Relaxed structures: Au(111) on SiO2(110) (rutile structure)

The metal film is strained to fit the substrate, and the learned potential PET-MAD placed it. DFT then relaxed the substrate's upper half and the film's two nearest planes, with the rest of the film rigid.

The interface (44 Au, 60 O and 30 Si atoms), relaxed in r2SCAN+rVV10:
134
Lattice="-5.9049 -5.3358 0 5.9049 -8.0037 0 0 0 29.15" pbc="T T F"
O -2.952 -8.007 5.5
O 2.952 -8.007 5.5
O -2.952 -5.339 5.5
O 2.953 -5.339 5.5
O -2.952 -2.671 5.5
O 1.089 -12.008 6.539
O -1.088 -9.34 6.538
O 1.089 -9.34 6.539
Si 2.953 -9.341 6.499
O -4.816 -6.672 6.539
Si -2.952 -6.673 6.499
O -1.088 -6.672 6.538
O 1.089 -6.672 6.539
Si 2.953 -6.673 6.499
O 4.817 -6.672 6.538
Si -2.952 -4.005 6.499
O -1.088 -4.004 6.538
O 1.089 -4.004 6.539
Si 2.953 -4.005 6.499
O -1.088 -1.336 6.538
Si 0.001 -10.674 6.781
Si 0 -8.006 6.781
Si 0.001 -5.338 6.781
Si 0 -2.67 6.781
Si 0.001 -0.002 6.781
O -2.952 -8.005 7.809
O 2.953 -8.005 7.809
O -2.952 -5.337 7.809
O 2.953 -5.337 7.809
O -2.952 -2.669 7.809
O 0 -10.672 8.478
O 0 -8.004 8.478
O 0 -5.336 8.478
O 0 -2.668 8.478
O 0 -0.001 8.478
Si 0 -12.006 9.617
O -1.806 -9.338 9.617
Si 0 -9.338 9.617
O 1.806 -9.338 9.617
O 4.099 -9.338 9.617
Si -2.952 -8.004 9.617
Si 2.952 -8.004 9.617
O -4.099 -6.67 9.617
O -1.806 -6.67 9.617
Si 0 -6.67 9.617
O 1.806 -6.67 9.617
O 4.099 -6.67 9.617
Si -2.953 -5.336 9.617
Si 2.952 -5.336 9.617
O -4.099 -4.002 9.617
O -1.806 -4.002 9.617
Si 0 -4.002 9.617
O 1.806 -4.002 9.617
Si -2.953 -2.668 9.617
Si 0 -1.334 9.617
O 0 -10.672 10.76
O 0 -8.004 10.76
O 0 -5.335 10.76
O 0 -2.667 10.76
O 0 0 10.76
O -2.953 -8.002 11.423
O 2.953 -8.005 11.422
O -2.953 -5.335 11.421
O 2.952 -5.336 11.423
O -2.952 -2.668 11.42
Si -0.002 -10.671 12.476
Si -0.001 -8.003 12.476
Si 5.904 -8.003 12.476
Si 0.002 -5.335 12.476
Si 0.002 -2.667 12.476
O 1.094 -12.005 12.681
Si -2.952 -9.335 12.693
O -1.1 -9.337 12.674
O 1.095 -9.338 12.677
Si 2.95 -9.341 12.696
O -4.807 -6.668 12.681
Si -2.949 -6.664 12.696
O -1.096 -6.669 12.676
O 1.099 -6.67 12.674
Si 2.95 -6.672 12.693
O 4.805 -6.67 12.677
Si -2.952 -4 12.697
O -1.094 -4.001 12.68
O 1.101 -4.001 12.676
O -1.096 -1.333 12.681
O -2.949 -8 13.713
O 2.947 -8.006 13.713
O -2.948 -5.332 13.714
O 2.951 -5.336 13.712
O -2.954 -2.668 13.713
Au -0.317 -9.468 16.034
Au 0.169 -6.597 16.029
Au 5.071 -7.023 16.098
Au 0.667 -3.721 16.088
Au 1.779 -11.209 16.2
Au 2.334 -8.281 16.215
Au -2.497 -7.809 16.212
Au -4.694 -6.146 16.161
Au 2.875 -5.374 16.219
Au -1.958 -4.891 16.196
Au -1.395 -1.95 16.164
Au -1.351 -10.775 18.533
Au 4.017 -8.345 18.542
Au -0.83 -7.887 18.532
Au 1.843 -6.672 18.547
Au -2.995 -6.203 18.548
Au 2.37 -3.778 18.544
Au -2.442 -3.271 18.549
Au 0.783 -12.492 18.572
Au 1.319 -9.57 18.558
Au -0.305 -4.995 18.551
Au 0.235 -2.083 18.572
Au 0.284 -10.884 20.918
Au 2.968 -9.671 20.918
Au -1.863 -9.186 20.918
Au 0.821 -7.973 20.918
Au -4.01 -7.488 20.918
Au 3.505 -6.761 20.918
Au -1.326 -6.276 20.918
Au 1.358 -5.063 20.918
Au -3.473 -4.578 20.918
Au -0.789 -3.365 20.918
Au -0.252 -0.455 20.918
Au -0.789 -12.258 23.285
Au 1.895 -11.045 23.285
Au -0.253 -9.348 23.285
Au 2.432 -8.135 23.285
Au -2.4 -7.65 23.285
Au 0.284 -6.437 23.285
Au -4.547 -5.952 23.285
Au 2.968 -5.224 23.285
Au -1.863 -4.739 23.285
Au 0.821 -3.527 23.285
Au -1.326 -1.829 23.285

The strained film alone (44 Au atoms), relaxed in r2SCAN+rVV10:
44
Lattice="-5.9049 -5.3358 0 5.9049 -8.0037 0 0 0 29.15" pbc="T T F"
Au 1.795 -11.186 16.142
Au 5.025 -7.053 16.146
Au -4.653 -6.097 16.138
Au -1.962 -4.876 16.145
Au 0.716 -3.676 16.148
Au -1.416 -1.962 16.14
Au -0.348 -9.479 16.151
Au 2.342 -8.272 16.152
Au -2.504 -7.79 16.154
Au 0.185 -6.58 16.152
Au 2.875 -5.362 16.157
Au 0.783 -12.488 18.553
Au -1.364 -10.791 18.557
Au 1.319 -9.577 18.551
Au 4.005 -8.365 18.555
Au -0.834 -7.885 18.555
Au 1.853 -6.67 18.552
Au -2.981 -6.186 18.553
Au -0.3 -4.979 18.554
Au 2.387 -3.762 18.555
Au -2.44 -3.273 18.552
Au 0.242 -2.064 18.553
Au 0.284 -10.884 20.918
Au 2.968 -9.671 20.918
Au -1.863 -9.186 20.918
Au 0.821 -7.973 20.918
Au -4.01 -7.488 20.918
Au 3.505 -6.761 20.918
Au -1.326 -6.276 20.918
Au 1.358 -5.063 20.918
Au -3.473 -4.578 20.918
Au -0.789 -3.365 20.918
Au -0.252 -0.455 20.918
Au -0.789 -12.258 23.285
Au 1.895 -11.045 23.285
Au -0.253 -9.348 23.285
Au 2.432 -8.135 23.285
Au -2.4 -7.65 23.285
Au 0.284 -6.437 23.285
Au -4.547 -5.952 23.285
Au 2.968 -5.224 23.285
Au -1.863 -4.739 23.285
Au 0.821 -3.527 23.285
Au -1.326 -1.829 23.285

The substrate's slab alone (60 O and 30 Si atoms), relaxed in r2SCAN+rVV10:
90
Lattice="-5.9049 -5.3358 0 5.9049 -8.0037 0 0 0 29.15" pbc="T T F"
O -2.952 -8.007 5.5
O 2.952 -8.007 5.5
O -2.952 -5.339 5.5
O 2.953 -5.339 5.5
O -2.952 -2.671 5.5
O 1.089 -12.008 6.539
O -1.088 -9.34 6.538
O 1.089 -9.34 6.539
Si 2.953 -9.341 6.499
O -4.816 -6.672 6.539
Si -2.952 -6.673 6.499
O -1.088 -6.672 6.538
O 1.089 -6.672 6.539
Si 2.953 -6.673 6.499
O 4.817 -6.672 6.538
Si -2.952 -4.005 6.499
O -1.088 -4.004 6.538
O 1.089 -4.004 6.539
Si 2.953 -4.005 6.499
O -1.088 -1.336 6.538
Si 0.001 -10.674 6.781
Si 0 -8.006 6.781
Si 0.001 -5.338 6.781
Si 0 -2.67 6.781
Si 0.001 -0.002 6.781
O -2.952 -8.005 7.809
O 2.953 -8.005 7.809
O -2.952 -5.337 7.809
O 2.953 -5.337 7.809
O -2.952 -2.669 7.809
O 0 -10.672 8.478
O 0 -8.004 8.478
O 0 -5.336 8.478
O 0 -2.668 8.478
O 0 -0.001 8.478
Si 0 -12.006 9.617
O -1.806 -9.338 9.617
Si 0 -9.338 9.617
O 1.806 -9.338 9.617
O 4.099 -9.338 9.617
Si -2.952 -8.004 9.617
Si 2.952 -8.004 9.617
O -4.099 -6.67 9.617
O -1.806 -6.67 9.617
Si 0 -6.67 9.617
O 1.806 -6.67 9.617
O 4.099 -6.67 9.617
Si -2.953 -5.336 9.617
Si 2.952 -5.336 9.617
O -4.099 -4.002 9.617
O -1.806 -4.002 9.617
Si 0 -4.002 9.617
O 1.806 -4.002 9.617
Si -2.953 -2.668 9.617
Si 0 -1.334 9.617
O 0 -10.672 10.756
O 0 -8.004 10.756
O 0 -5.336 10.756
O 0 -2.668 10.756
O 0 -0.001 10.756
O -2.953 -8.005 11.425
O 2.952 -8.005 11.425
O -2.953 -5.337 11.425
O 2.952 -5.337 11.425
O -2.953 -2.669 11.425
Si 0 -10.673 12.453
Si 0 -8.005 12.453
Si 0 -5.337 12.453
Si 0 -2.67 12.453
Si 0 -0.002 12.453
O 1.089 -12.007 12.696
O -1.089 -9.339 12.696
O 1.089 -9.339 12.696
Si 2.953 -9.34 12.735
O -4.816 -6.671 12.696
Si -2.952 -6.672 12.735
O -1.089 -6.671 12.696
O 1.089 -6.671 12.696
Si 2.952 -6.672 12.735
O 4.816 -6.671 12.696
Si -2.952 -4.005 12.735
O -1.089 -4.003 12.696
O 1.089 -4.003 12.696
Si 2.953 -4.005 12.735
O -1.089 -1.336 12.696
O -2.952 -8.007 13.734
O 2.953 -8.007 13.734
O -2.952 -5.339 13.734
O 2.953 -5.339 13.734
O -2.952 -2.671 13.734

The strained film alone (44 Au atoms), relaxed in r2SCAN+rVV10:
44
Lattice="-5.9049 -5.3358 0 5.9049 -8.0037 0 0 0 29.15" pbc="T T F"
Au 1.791 -11.207 15.98
Au -0.356 -9.509 15.98
Au 2.328 -8.296 15.98
Au -2.503 -7.811 15.98
Au 5.012 -7.084 15.98
Au 0.181 -6.599 15.98
Au -4.65 -6.114 15.98
Au 2.865 -5.386 15.98
Au -1.966 -4.901 15.98
Au 0.718 -3.688 15.98
Au -1.429 -1.991 15.98
Au 0.753 -12.538 18.404
Au -1.394 -10.84 18.404
Au 1.29 -9.628 18.404
Au 3.974 -8.415 18.404
Au -0.858 -7.93 18.404
Au 1.826 -6.717 18.404
Au -3.005 -6.232 18.404
Au -0.321 -5.019 18.404
Au 2.363 -3.807 18.404
Au -2.468 -3.322 18.404
Au 0.216 -2.109 18.404
Au 0.242 -10.963 20.768
Au 2.926 -9.75 20.768
Au -1.905 -9.265 20.768
Au 0.779 -8.052 20.768
Au -4.052 -7.567 20.768
Au 3.463 -6.839 20.768
Au -1.368 -6.354 20.768
Au 1.316 -5.142 20.768
Au -3.515 -4.657 20.768
Au -0.831 -3.444 20.768
Au -0.295 -0.534 20.768
Au 1.853 -11.124 23.135
Au -0.295 -9.427 23.135
Au 2.389 -8.214 23.135
Au -2.442 -7.729 23.135
Au 5.074 -7.001 23.135
Au 0.242 -6.516 23.135
Au -4.589 -6.031 23.135
Au 2.926 -5.303 23.135
Au -1.905 -4.818 23.135
Au 0.779 -3.606 23.135
Au -1.368 -1.908 23.135
